Relaxed structures: In0.9375Al0.0625As0.875Sb0.125/In0.8125Al0.125Ga0.0625As0.75Sb0.25 on GaSb(001)

Each layer is strained to the substrate's lattice, and an alloy is one quasirandom cell.

Bulk In0.8125Al0.125Ga0.0625As0.75Sb0.25, strained in its (001) plane (2 Al, 12 As, 1 Ga, 13 In and 4 Sb atoms), relaxed in r2SCAN+rVV10:
32
Lattice="8.6394 0 0 0 8.6394 0 0 0 12.2331" pbc="T T T"
In 0.067 0.109 0.767
In 4.254 0.079 0.79
Ga 8.637 4.244 0.845
In 4.342 4.255 0.863
As 2.053 4.27 2.236
As 6.604 4.355 2.315
As 2.136 0.045 2.355
Sb 6.509 8.577 2.436
Al 6.632 6.322 3.835
In 2.034 6.437 3.754
In 2.114 2.2 3.872
In 6.519 2.275 3.946
As 4.298 2.183 5.347
Sb 4.396 6.447 5.265
As 8.569 6.347 5.39
As 0.016 2.266 5.468
In 8.619 8.631 6.831
In 4.33 0.078 6.908
In 4.312 4.239 6.935
Al 8.633 4.301 6.854
As 2.031 4.274 8.268
As 6.595 4.264 8.291
As 2.126 0.052 8.381
As 6.506 0.059 8.407
In 2.115 6.438 9.739
In 6.522 6.448 9.766
In 2.106 2.22 9.948
In 6.525 2.204 9.971
As 4.313 2.196 11.446
Sb 4.305 6.459 11.409
Sb 0.015 6.384 11.533
As 0.001 2.293 11.558

A superlattice of the two layers (4 Al, 40 As, 2 Ga, 42 In and 8 Sb atoms), relaxed in r2SCAN:
96
Lattice="8.6394 0 0 0 8.6394 0 0 0 36.7078" pbc="T T T"
In 8.628 8.6 0.736
In 4.317 0.034 0.761
In 0.004 4.344 0.854
In 4.301 4.271 0.897
As 2.147 8.612 2.277
As 6.48 8.632 2.263
As 2.151 4.327 2.408
As 6.475 4.314 2.389
In 2.152 2.11 3.85
In 6.483 2.101 3.835
In 6.448 6.527 3.844
In 2.182 6.513 3.889
As 8.616 6.507 5.347
As 4.33 2.024 5.37
As 8.625 2.128 5.358
As 4.335 6.601 5.44
In 4.391 4.286 6.769
In 8.546 4.322 6.818
Al 4.326 0.025 6.855
In 8.637 8.634 6.909
As 2.288 0.035 8.297
As 6.355 0.024 8.296
Sb 2.172 4.306 8.416
As 6.446 4.296 8.398
In 6.37 6.514 9.837
In 6.451 2.123 9.925
In 2.29 6.618 9.933
In 2.185 2.042 10.021
As 4.346 2.122 11.532
As 8.613 2.106 11.475
As 4.358 6.523 11.537
Sb 8.623 6.53 11.472
In 8.635 4.228 13.039
In 4.331 4.318 13.001
In 4.348 0.009 13.118
In 8.619 0.09 13.159
As 2.176 4.299 14.523
As 2.164 0.03 14.643
As 6.471 4.309 14.558
As 6.481 0.023 14.686
In 2.181 2.217 16.141
In 2.137 6.434 16.074
In 6.51 6.446 16.125
In 6.468 2.208 16.157
As 4.303 6.466 17.581
As 4.322 2.185 17.684
As 0.007 2.305 17.661
As 0.024 6.362 17.663
In 0.065 0.02 19.017
Ga 0.004 4.327 19.117
In 4.256 8.606 19.129
In 4.339 4.365 19.17
As 2.046 4.32 20.531
As 2.111 0.011 20.645
As 6.615 4.405 20.605
Sb 6.534 8.546 20.733
In 2.11 2.205 22.127
In 2.022 6.443 22.094
In 6.524 2.283 22.197
Al 6.651 6.325 22.17
As 4.3 2.186 23.615
Sb 4.401 6.453 23.577
As 0.015 2.272 23.743
As 8.569 6.353 23.734
In 8.618 0.013 25.146
In 4.33 0.09 25.207
In 4.311 4.232 25.231
Al 8.633 4.29 25.164
As 2.032 4.265 26.579
As 6.594 4.257 26.6
As 2.129 0.053 26.693
As 6.502 0.061 26.72
In 2.106 6.432 28.056
In 6.529 6.442 28.082
In 2.11 2.216 28.267
In 6.525 2.204 28.288
Sb 4.305 6.451 29.722
As 4.315 2.202 29.764
As 0.001 2.286 29.878
Sb 0.013 6.379 29.87
In 0.063 0.113 31.34
In 4.254 0.081 31.327
Ga 8.637 4.225 31.417
In 4.342 4.254 31.426
As 2.055 4.256 32.81
As 2.153 0.052 32.908
As 6.604 4.335 32.896
Sb 6.487 8.583 32.997
In 2.044 6.442 34.3
Al 6.62 6.323 34.387
In 2.137 2.189 34.46
In 6.499 2.26 34.549
Sb 4.392 6.408 35.83
As 8.569 6.429 35.898
As 0.024 2.188 36.04
As 4.292 2.207 35.996
